Relaxed surfaces of MgGa (I41/a)

Miller indices refer to the conventional cell with roughly a = 10.5 Å, c = 5.5 Å. A slab's termination, or an adsorbate's site, needn't be the most stable one. Unless it was free, the lattice is the bulk crystal's, which may come from another functional.

A (100) slab (16 Ga and 16 Mg atoms), relaxed in PBEsol:
32
Lattice="5.4884 0 0 0 10.509 0 0 0 23.294" pbc="T T F"
Mg 2.256 0.665 7.47
Mg 3.233 5.92 7.47
Ga 4.981 0.163 7.577
Mg 4.685 2.949 7.595
Ga 0.507 5.417 7.577
Mg 0.803 8.204 7.595
Ga 2.016 3.439 8.366
Ga 3.472 8.693 8.366
Ga 0.658 1.404 9.678
Ga 4.831 6.658 9.678
Mg 3.496 1.851 10.307
Mg 1.992 7.106 10.307
Ga 3.361 4.679 10.468
Ga 2.128 9.934 10.468
Mg 0.585 4.026 10.774
Mg 4.904 9.28 10.774
Mg 0.585 1.229 12.52
Mg 4.904 6.483 12.52
Ga 3.361 0.575 12.826
Ga 2.128 5.83 12.826
Mg 3.496 3.403 12.987
Mg 1.992 8.658 12.987
Ga 0.658 3.851 13.616
Ga 4.831 9.105 13.616
Ga 2.016 1.816 14.928
Ga 3.472 7.07 14.928
Mg 4.685 2.305 15.699
Ga 4.981 5.092 15.717
Mg 0.803 7.56 15.699
Ga 0.507 10.346 15.717
Mg 2.256 4.589 15.824
Mg 3.233 9.844 15.824

A (100) slab (16 Ga and 16 Mg atoms), relaxed in PBEsol:
32
Lattice="5.4884 0 0 0 10.509 0 0 0 23.7307" pbc="T T F"
Ga 0.554 1.197 7.332
Ga 4.934 6.451 7.332
Mg 3.389 1.83 7.75
Mg 2.1 7.084 7.75
Ga 3.424 4.652 8.142
Ga 2.064 9.907 8.142
Mg 0.683 3.875 8.3
Mg 4.805 9.129 8.3
Mg 0.528 1.056 10.148
Mg 4.96 6.311 10.148
Ga 3.324 0.432 10.397
Ga 2.164 5.686 10.397
Mg 3.534 3.25 10.579
Mg 1.954 8.504 10.579
Ga 0.7 3.69 11.275
Ga 4.788 8.944 11.275
Ga 2.044 1.565 12.456
Ga 3.444 6.819 12.456
Mg 4.699 2.005 13.152
Mg 0.79 7.259 13.152
Ga 4.909 4.823 13.334
Ga 0.58 10.077 13.334
Mg 2.216 4.198 13.583
Mg 3.272 9.453 13.583
Mg 2.061 1.38 15.431
Mg 3.428 6.634 15.431
Ga 4.809 0.602 15.588
Ga 0.68 5.857 15.588
Mg 4.844 3.425 15.98
Mg 0.644 8.679 15.98
Ga 2.19 4.058 16.399
Ga 3.298 9.312 16.399

A (110) slab (16 Ga and 16 Mg atoms), relaxed in PBEsol:
32
Lattice="5.4884 0 0 2.7442 7.431 0 0 0 28.308" pbc="T T F"
Mg 4.806 3.546 7.303
Ga 2.063 4.115 7.456
Ga 6.197 6.261 8.107
Mg 1.973 1.393 8.156
Ga 4.77 1.095 8.816
Mg 3.506 6.007 8.905
Ga 3.419 3.187 9.844
Mg 6.117 4.028 10.038
Mg 6.092 7.132 10.863
Ga 0.65 0.447 11.066
Ga 2.024 2.522 11.939
Mg 3.545 5.142 11.97
Mg 4.716 2.305 12.623
Ga 6.227 4.921 12.738
Ga 7.594 7.023 13.474
Mg 2.163 0.325 13.691
Mg 2.163 3.39 14.617
Ga 4.849 4.123 14.834
Ga 3.483 6.226 15.57
Mg 4.716 1.411 15.685
Mg 6.289 6.004 16.338
Ga 2.024 1.193 16.369
Ga 6.139 3.269 17.242
Mg 3.347 4.014 17.445
Mg 3.373 7.118 18.27
Ga 3.419 0.528 18.464
Mg 6.25 5.139 19.403
Ga 4.77 2.62 19.492
Mg 1.973 2.322 20.152
Ga 3.453 4.886 20.201
Ga 4.807 7.031 20.852
Mg 4.806 0.17 21.005

A (310) slab (32 Ga and 32 Mg atoms), relaxed in PBEsol:
64
Lattice="5.4884 0 0 2.7442 16.6162 0 0 0 27.8219" pbc="T T F"
Mg 7.491 12.698 7.496
Mg 6.042 15.525 7.615
Ga 3.355 15.052 7.669
Ga 4.791 12.828 7.97
Ga 3.473 10.445 8.296
Ga 4.731 8.221 8.531
Mg 0.801 1.036 8.585
Mg 1.986 7.464 8.649
Mg 6.238 10.479 9.126
Mg 2.214 3.944 9.242
Ga 4.933 3.327 9.312
Ga 3.461 1.179 9.431
Ga 7.538 15.391 9.959
Mg 4.675 5.967 10.11
Ga 6.196 13.133 10.28
Mg 3.395 12.338 10.425
Mg 4.733 15.522 10.624
Mg 3.31 9.145 10.953
Ga 6.085 8.35 11.114
Ga 2.02 6.135 11.18
Ga 0.694 3.73 11.624
Ga 2.119 1.563 11.739
Mg 4.901 0.858 11.878
Mg 3.529 3.904 12.327
Mg 6.308 11.064 12.258
Mg 7.668 14.308 12.514
Ga 4.836 13.478 12.664
Ga 3.517 11.184 12.994
Ga 4.768 8.657 13.318
Ga 3.378 6.465 13.507
Mg 6.072 5.722 13.596
Mg 4.706 16.139 13.747
Mg 1.962 8.785 14.075
Mg 0.584 2.587 14.226
Ga 3.378 1.843 14.315
Ga 7.512 16.267 14.504
Ga 6.261 13.741 14.828
Ga 2.092 11.446 15.158
Mg 4.924 10.616 15.308
Mg 3.529 4.404 15.495
Mg 3.563 13.86 15.564
Mg 4.901 7.45 15.944
Ga 2.119 6.745 16.083
Ga 6.182 4.579 16.198
Ga 2.02 2.173 16.642
Ga 3.341 16.575 16.707
Mg 6.054 15.779 16.869
Mg 1.989 9.403 17.198
Mg 6.139 12.586 17.397
Ga 3.452 11.792 17.542
Mg 4.675 2.341 17.712
Ga 4.794 9.533 17.863
Ga 3.461 7.13 18.391
Ga 4.933 4.981 18.51
Mg 2.214 4.364 18.58
Mg 3.494 14.445 18.696
Mg 1.986 0.844 19.173
Mg 6.289 7.272 19.237
Ga 4.731 0.087 19.291
Ga 6.217 14.479 19.526
Ga 2.047 12.097 19.852
Mg 3.297 9.4 20.207
Ga 6.099 9.872 20.153
Mg 4.746 12.227 20.326

A (210) slab (40 Ga and 40 Mg atoms), relaxed in PBEsol:
80
Lattice="5.4884 0 0 0 23.4989 0 0 0 25.2543" pbc="T T F"
Mg 3.456 9.448 7.462
Mg 4.777 21.198 7.462
Ga 0.768 4.828 7.838
Ga 1.977 16.578 7.838
Mg 3.515 4.054 7.861
Ga 1.997 7.079 7.893
Ga 0.658 9.451 7.942
Mg 4.717 15.803 7.861
Ga 0.747 18.828 7.893
Ga 2.086 21.201 7.942
Mg 3.385 0.555 7.973
Ga 2.048 11.689 8.029
Mg 4.848 12.304 7.973
Ga 0.696 23.439 8.029
Mg 4.723 6.987 8.7
Mg 3.51 18.736 8.7
Mg 0.885 2.412 9.174
Mg 1.859 14.162 9.174
Ga 3.535 2.377 10.205
Ga 4.697 14.127 10.205
Mg 2.206 5.432 10.334
Mg 2.071 8.658 10.299
Ga 4.782 9.414 10.292
Ga 3.394 11.63 10.305
Mg 0.538 17.182 10.334
Mg 0.674 20.407 10.299
Ga 3.451 21.164 10.292
Ga 4.839 23.379 10.305
Ga 4.923 4.606 10.397
Ga 3.309 16.356 10.397
Mg 0.732 11.703 10.996
Mg 2.012 23.452 10.996
Mg 4.67 7.103 11.896
Mg 3.563 18.853 11.896
Mg 4.957 1.599 12.512
Ga 2.141 2.392 12.477
Mg 3.276 13.348 12.512
Ga 0.603 14.142 12.477
Ga 0.768 4.643 12.609
Ga 1.976 7.106 12.645
Ga 1.976 16.393 12.609
Ga 0.768 18.856 12.645
Mg 3.276 10.151 12.743
Mg 4.957 21.9 12.743
Ga 0.603 9.357 12.777
Ga 2.141 21.107 12.777
Mg 3.563 4.646 13.358
Mg 4.67 16.396 13.358
Mg 2.012 0.047 14.258
Mg 0.732 11.796 14.258
Ga 4.839 0.12 14.95
Mg 0.538 6.317 14.92
Ga 3.309 7.143 14.858
Ga 3.394 11.869 14.95
Mg 2.206 18.067 14.92
Ga 4.923 18.893 14.858
Ga 3.451 2.335 14.963
Mg 0.674 3.092 14.955
Ga 4.697 9.372 15.049
Ga 4.782 14.084 14.963
Mg 2.071 14.841 14.955
Ga 3.535 21.122 15.049
Mg 1.859 9.337 16.081
Mg 0.885 21.086 16.081
Mg 3.51 4.763 16.555
Mg 4.723 16.512 16.555
Ga 0.696 0.06 17.225
Ga 2.048 11.81 17.225
Ga 2.086 2.298 17.313
Mg 4.848 11.195 17.281
Ga 0.658 14.048 17.313
Mg 3.385 22.944 17.281
Ga 0.747 4.671 17.361
Ga 1.977 6.921 17.416
Mg 4.717 7.695 17.393
Ga 1.997 16.42 17.361
Ga 0.768 18.671 17.416
Mg 3.515 19.445 17.393
Mg 4.777 2.301 17.793
Mg 3.456 14.051 17.793
